Relaxed structures from a DFT study of these cases:
- the reaction O-H* + Ru(tmm)(CO)3 → O-Ru(CO)3(tmm·H)* (Ru(tmm)(CO)3 = tricarbonyl(trimethylenemethane)ruthenium) on amorphous HfO2 with 6.7 OH per nm²
- tricarbonyl(trimethylenemethane)ruthenium adsorbed on amorphous HfO2 with 6.7 OH per nm²
- the reaction Ru(tmm)(CO)3 → Ru(tmm)(CO)2* + CO (Ru(tmm)(CO)3 = tricarbonyl(trimethylenemethane)ruthenium) on amorphous HfO2 with 6.7 OH per nm²

They can include metastable forms and reference structures, such as a clean host or a free molecule. Learned potentials proposed many of the starting structures, and made any amorphous part.

A slab (C6H20Hf28O65Ru), relaxed in r2SCAN+rVV10 with the first 49 atoms held:
120
Lattice="11.0452 0 0 -0.3012 10.8186 0 0 0 32.5" pbc="T T F"
H 3.936 6.808 6
O 4.146 7.474 6.655
H 0.503 1.544 7.021
H 2.618 3.776 7.006
O 1.034 0.885 7.479
O 1.971 3.436 7.627
H 6.892 8.544 7.691
O 1.544 9.102 7.87
O 9.528 8.735 8.066
Hf 3.057 7.979 8.209
H 4.377 10.627 8.22
O 2.018 6.307 8.3
O 4.565 9.685 8.312
O 6.901 8.256 8.61
Hf -0.088 9.996 8.558
O 10.165 4.413 8.75
Hf 2.333 1.742 8.914
O 4.261 1.958 8.916
Hf 1.026 4.792 8.981
H 6.879 6.044 8.958
O 9.872 0.572 9.287
O 6.962 5.309 9.578
O 7.57 2.533 9.751
Hf 8.725 8.243 9.782
O 1.72 0.124 9.932
Hf 5.617 9.168 10.042
O 1.548 3.061 10.13
Hf 8.717 4.309 10.109
O 3.958 7.954 10.117
Hf 5.618 2.347 10.356
O 9.403 6.454 10.39
O 10.53 9.066 10.431
O 5.564 0.263 10.567
Hf 8.797 1.012 10.78
O 7.66 9.826 10.836
O 0.983 5.385 10.872
O 5.046 4.194 10.951
O 6.887 7.56 10.973
O 9.74 2.813 11.216
Hf 6.206 5.764 11.69
O 1.466 8.172 11.661
Hf 0.732 10.249 11.7
Hf -0.152 6.857 11.828
Hf 0.517 3.438 11.92
O 7.726 4.499 11.956
O 4.279 2.08 12.061
O 6.846 1.814 12.203
Hf 3.387 7.977 12.179
O 5.192 9.052 12.168
O 9.957 0.169 12.259
O 0.98 1.477 12.334
O 4.17 6.115 12.324
Hf 5.156 0.302 12.641
O 10.292 5.037 12.588
O 2.799 10.181 12.55
Hf 4.019 4.007 12.76
O 9.4 8.096 12.807
Hf 7.374 8.679 12.759
O 2.085 3.865 13.158
O 6.748 6.868 13.47
O 6.696 10.447 13.501
Hf 7.468 3.125 13.607
O 5.768 4.255 13.596
O 0.454 9.904 13.724
O 0.399 6.862 13.905
Hf 10.786 1.066 13.981
O -0.076 3.154 14.22
O 3.02 8.112 14.242
O 8.853 1.734 14.28
O 4.435 0.144 14.538
Hf 10.237 5.145 14.572
Hf 10.168 8.594 14.748
O 8.281 4.714 14.813
Hf 2.249 10.088 14.763
H 5.735 4.963 14.86
O 7.904 8.73 14.897
O 6.528 1.858 15.04
O 3.19 5.198 14.993
O 1.567 1.225 15.064
Hf 7.905 0.139 15.153
Hf 1.859 3.328 15.162
O 3.895 2.868 15.299
O 9.617 10.513 15.349
Hf 7.474 6.659 15.397
Hf 1.933 6.798 15.369
O 9.501 6.831 15.615
O 0.748 5.044 15.817
O 5.826 5.395 15.783
O 0.983 8.62 15.85
Hf 4.917 1.338 16.092
O 3.123 10.682 16.705
O 6.595 0.04 16.78
Hf 4.189 4.676 16.787
O 2.969 6.472 17.147
O 2.362 3.592 17.241
O 6.93 7.267 17.265
H 6.309 10.097 17.38
H 9.42 9.662 17.491
H 2.577 10.672 17.496
O 5.08 2.839 17.583
H 6.201 6.732 17.639
H 1.691 4.143 17.66
H 3.159 6.919 17.976
H 10.132 7.361 18.083
H 5.603 2.86 18.386
O 4.945 5.537 18.443
C 9.038 9.77 18.498
H 8.758 10.779 18.784
C 9.813 7.555 19.102
H 5.417 5.17 19.192
Ru 7.636 8.153 19.214
C 9.545 8.893 19.506
C 6.104 9.18 19.555
H 10.112 6.833 19.852
O 5.221 9.864 19.858
C 7.09 6.667 20.208
C 8.869 9.013 20.771
O 6.819 5.766 20.88
H 8.558 9.998 21.099
H 9.13 8.323 21.565

A slab (C6H20Hf28O65Ru), relaxed in r2SCAN+rVV10 with the first 49 atoms held:
120
Lattice="11.0452 0 0 -0.3012 10.8186 0 0 0 32.5" pbc="T T F"
H 3.936 6.808 6
O 4.146 7.474 6.655
H 0.503 1.544 7.021
H 2.618 3.776 7.006
O 1.034 0.885 7.479
O 1.971 3.436 7.627
H 6.892 8.544 7.691
O 1.544 9.102 7.87
O 9.528 8.735 8.066
Hf 3.057 7.979 8.209
H 4.377 10.627 8.22
O 2.018 6.307 8.3
O 4.565 9.685 8.312
O 6.901 8.256 8.61
Hf -0.088 9.996 8.558
O 10.165 4.413 8.75
Hf 2.333 1.742 8.914
O 4.261 1.958 8.916
Hf 1.026 4.792 8.981
H 6.879 6.044 8.958
O 9.872 0.572 9.287
O 6.962 5.309 9.578
O 7.57 2.533 9.751
Hf 8.725 8.243 9.782
O 1.72 0.124 9.932
Hf 5.617 9.168 10.042
O 1.548 3.061 10.13
Hf 8.717 4.309 10.109
O 3.958 7.954 10.117
Hf 5.618 2.347 10.356
O 9.403 6.454 10.39
O 10.53 9.066 10.431
O 5.564 0.263 10.567
Hf 8.797 1.012 10.78
O 7.66 9.826 10.836
O 0.983 5.385 10.872
O 5.046 4.194 10.951
O 6.887 7.56 10.973
O 9.74 2.813 11.216
Hf 6.206 5.764 11.69
O 1.466 8.172 11.661
Hf 0.732 10.249 11.7
Hf -0.152 6.857 11.828
Hf 0.517 3.438 11.92
O 7.726 4.499 11.956
O 4.279 2.08 12.061
O 6.846 1.814 12.203
Hf 3.387 7.977 12.179
O 5.192 9.052 12.168
O 9.96 0.168 12.258
O 0.981 1.477 12.337
O 4.174 6.115 12.325
Hf 5.155 0.301 12.637
O 10.292 5.035 12.591
O 2.798 10.187 12.553
Hf 4.024 4.009 12.767
O 9.398 8.107 12.804
Hf 7.375 8.676 12.763
O 2.087 3.868 13.152
O 6.752 6.861 13.478
O 6.7 10.449 13.497
Hf 7.474 3.126 13.606
O 5.771 4.246 13.61
O 0.451 9.907 13.724
O 0.405 6.868 13.888
Hf 10.784 1.059 13.983
O -0.073 3.143 14.217
O 3.044 8.123 14.233
O 8.853 1.724 14.265
O 4.448 0.146 14.541
Hf 10.242 5.133 14.575
Hf 10.167 8.598 14.75
O 8.274 4.712 14.798
Hf 2.253 10.093 14.756
H 5.741 4.946 14.89
O 7.895 8.726 14.903
O 3.224 5.2 14.978
Hf 7.903 0.137 15.15
O 1.569 1.217 15.065
O 6.553 1.862 15.08
Hf 1.86 3.321 15.15
O 3.893 2.86 15.283
Hf 1.945 6.798 15.333
Hf 7.477 6.637 15.398
O 9.612 10.509 15.377
O 9.504 6.826 15.561
O 0.793 5.055 15.763
O 5.835 5.385 15.812
O 1.002 8.621 15.832
Hf 4.918 1.354 16.089
O 3.121 10.696 16.714
Hf 4.168 4.689 16.789
O 6.265 10.782 16.769
O 2.942 6.49 17.123
O 2.359 3.578 17.228
H 6.141 9.918 17.183
O 6.96 7.281 17.296
H 2.514 10.759 17.457
O 5.09 2.859 17.584
O 9.81 4.246 17.595
H 1.664 4.089 17.66
H 6.17 6.854 17.679
H 9.383 9.145 17.788
C 9.279 5.194 18.002
H 3.129 6.9 17.97
H -0.191 8.075 18.069
H 5.683 2.923 18.336
C 9.858 8.366 18.379
O 4.82 5.57 18.478
Ru 8.46 6.642 18.855
H 5.248 5.153 19.227
H 7.603 9.279 19.504
C 9.478 8.222 19.742
C 7.423 5.479 19.866
H -0.079 6.67 20.079
C 8.124 8.515 20.07
C 9.975 7.012 20.354
O 6.86 4.728 20.548
H 7.775 8.336 21.079
H 9.67 6.783 21.368
